Relaxed surfaces of PrNi2Ge2 (I4/mmm)

Miller indices refer to the conventional cell with roughly a = 4.1 Å, c = 9.8 Å. A slab's termination, or an adsorbate's site, needn't be the most stable one. Unless it was free, the lattice is the bulk crystal's, which may come from another functional.

A (103) slab (6 Ge, 6 Ni and 3 Pr atoms), relaxed in RPBE:
15
Lattice="4.2102 0 0 -2.1051 8.0504 0 0 0 22.0876" pbc="T T F"
Ni 2.105 1.425 8.215
Ge 0 7.134 8.215
Ge 0 2.406 8.509
Pr 2.105 4.832 8.567
Ni 2.105 8.037 8.955
Ni 0.001 6.224 10.479
Ge -0.001 3.855 10.834
Pr 2.105 1.445 11.044
Ge 2.106 7.085 11.253
Ni 2.105 4.716 11.608
Ni 0 2.904 13.133
Pr 0 6.108 13.52
Ge 0 0.483 13.579
Ni 2.105 1.465 13.873
Ge 2.105 3.807 13.872

A (103) slab with C added as an adsorbate (1 C, 12 Ge, 12 Ni and 6 Pr atoms), relaxed in RPBE with the first 16 atoms held:
31
Lattice="2.1051 8.0504 0 -8.4204 0 0 0 0 22.0876" pbc="T T F"
Ni -6.315 1.425 6.965
Ni -2.105 1.425 6.965
Ge -4.21 7.134 6.965
Ge 0 7.134 6.965
Ge -4.21 2.406 7.259
Ge 0 2.406 7.259
Pr -6.315 4.832 7.317
Pr -2.105 4.832 7.317
Ni -6.315 8.037 7.705
Ni -2.105 8.037 7.705
Ni -4.21 6.224 9.229
Ni 0.001 6.224 9.229
Ge -4.211 3.855 9.584
Ge -0.001 3.855 9.584
Pr -6.315 1.445 9.794
Pr -2.105 1.445 9.794
Ge -6.316 6.987 10.048
Ge -2.103 7.162 9.989
Ni -2.103 4.812 10.192
Ni -6.319 4.481 10.681
C -6.321 3.034 11.942
Ni -4.403 2.928 12.008
Ni 0.181 2.921 11.983
Ge -0.043 0.464 12.348
Pr -4.135 6.189 12.276
Pr -0.072 6.178 12.277
Ge -4.161 0.512 12.411
Ge -2.108 3.818 12.41
Ni -2.088 1.535 12.614
Ni -6.327 1.326 12.666
Ge -6.311 4.358 13.413

A (103) slab with C added as an adsorbate (1 C, 12 Ge, 12 Ni and 6 Pr atoms), relaxed in RPBE with the first 16 atoms held:
31
Lattice="2.1051 8.0504 0 -8.4204 0 0 0 0 22.0876" pbc="T T F"
Ni -6.315 1.425 6.965
Ni -2.105 1.425 6.965
Ge -4.21 7.134 6.965
Ge 0 7.134 6.965
Ge -4.21 2.406 7.259
Ge 0 2.406 7.259
Pr -6.315 4.832 7.317
Pr -2.105 4.832 7.317
Ni -6.315 8.037 7.705
Ni -2.105 8.037 7.705
Ni -4.21 6.224 9.229
Ni 0.001 6.224 9.229
Ge -4.211 3.855 9.584
Ge -0.001 3.855 9.584
Pr -6.315 1.445 9.794
Pr -2.105 1.445 9.794
Ge -6.315 7.101 10.014
Ge -2.103 7.167 10.068
Ni -6.298 4.737 10.302
Ni -2.123 4.794 10.279
C -4.207 0.884 11.692
Ni -4.212 2.791 11.775
Ni -0.005 2.65 11.971
Pr -4.253 5.986 12.299
Pr 0.038 5.979 12.285
Ge -0.002 0.367 12.445
Ge -6.344 3.612 12.523
Ge -2.079 3.63 12.48
Ni -6.047 1.2 12.588
Ni -2.367 1.215 12.583
Ge -2.098 7.938 13.478

A (103) slab (12 Ge, 12 Ni and 6 Pr atoms), relaxed in RPBE with the first 16 atoms held:
30
Lattice="2.1051 8.0504 0 -8.4204 0 0 0 0 22.0876" pbc="T T F"
Ni -6.315 1.425 6.965
Ni -2.105 1.425 6.965
Ge -4.21 7.134 6.965
Ge 0 7.134 6.965
Ge -4.21 2.406 7.259
Ge 0 2.406 7.259
Pr -6.315 4.832 7.317
Pr -2.105 4.832 7.317
Ni -6.315 8.037 7.705
Ni -2.105 8.037 7.705
Ni -4.21 6.224 9.229
Ni 0.001 6.224 9.229
Ge -4.211 3.855 9.584
Ge -0.001 3.855 9.584
Pr -6.315 1.445 9.794
Pr -2.105 1.445 9.794
Ge -6.313 7.089 9.997
Ge -2.103 7.088 9.997
Ni -6.318 4.722 10.35
Ni -2.108 4.721 10.352
Ni -4.188 2.905 11.881
Ni 0.022 2.906 11.88
Ge -4.192 0.484 12.327
Ge 0.018 0.485 12.325
Pr -4.197 6.112 12.272
Pr 0.013 6.113 12.272
Ni -6.296 1.464 12.626
Ni -2.086 1.465 12.626
Ge -6.294 3.808 12.614
Ge -2.084 3.809 12.616

A (103) slab with CH3 added as an adsorbate (1 C, 12 Ge, 3 H, 12 Ni and 6 Pr atoms), relaxed in RPBE with the first 16 atoms held:
34
Lattice="2.1051 8.0504 0 -8.4204 0 0 0 0 22.0876" pbc="T T F"
Ni -6.315 1.425 6.965
Ni -2.105 1.425 6.965
Ge -4.21 7.134 6.965
Ge 0 7.134 6.965
Ge -4.21 2.406 7.259
Ge 0 2.406 7.259
Pr -6.315 4.832 7.317
Pr -2.105 4.832 7.317
Ni -6.315 8.037 7.705
Ni -2.105 8.037 7.705
Ni -4.21 6.224 9.229
Ni 0.001 6.224 9.229
Ge -4.211 3.855 9.584
Ge -0.001 3.855 9.584
Pr -6.315 1.445 9.794
Pr -2.105 1.445 9.794
Ge -6.316 7.063 9.995
Ge -2.103 7.087 9.981
Ni -2.107 4.717 10.369
Ni -6.316 4.691 10.491
Ni -4.217 2.938 11.885
Ni 0.011 2.935 11.883
Ge -4.199 0.508 12.301
Ge -0.008 0.503 12.29
Pr -0.014 6.138 12.256
Pr -4.197 6.156 12.257
Ni -6.314 1.453 12.619
Ni -2.103 1.478 12.626
Ge -2.103 3.809 12.626
Ge -6.314 3.796 12.71
C -6.316 4.81 14.539
H -5.418 5.414 14.76
H 1.223 5.441 14.752
H -6.332 3.992 15.271

A (103) slab with CH3 added as an adsorbate (1 C, 12 Ge, 3 H, 12 Ni and 6 Pr atoms), relaxed in RPBE with the first 16 atoms held:
34
Lattice="2.1051 8.0504 0 -8.4204 0 0 0 0 22.0876" pbc="T T F"
Ni -6.315 1.425 6.965
Ni -2.105 1.425 6.965
Ge -4.21 7.134 6.965
Ge 0 7.134 6.965
Ge -4.21 2.406 7.259
Ge 0 2.406 7.259
Pr -6.315 4.832 7.317
Pr -2.105 4.832 7.317
Ni -6.315 8.037 7.705
Ni -2.105 8.037 7.705
Ni -4.21 6.224 9.229
Ni 0.001 6.224 9.229
Ge -4.211 3.855 9.584
Ge -0.001 3.855 9.584
Pr -6.315 1.445 9.794
Pr -2.105 1.445 9.794
Ge -6.306 7.061 9.995
Ge -2.114 7.102 9.987
Ni -2.107 4.748 10.321
Ni -6.306 4.683 10.409
Ni -4.241 2.881 11.862
Ni -0.007 2.884 11.866
Ge -4.182 0.503 12.235
Ge -0.046 0.5 12.222
Pr -0.001 6.073 12.258
Pr -4.223 6.202 12.407
Ni -2.114 1.489 12.642
Ge -6.323 3.684 12.63
Ge -2.138 3.818 12.574
Ni -6.326 1.259 12.968
C -6.342 0.001 14.582
H -5.137 7.448 14.81
H -3.335 7.457 14.825
H -6.355 0.833 15.308
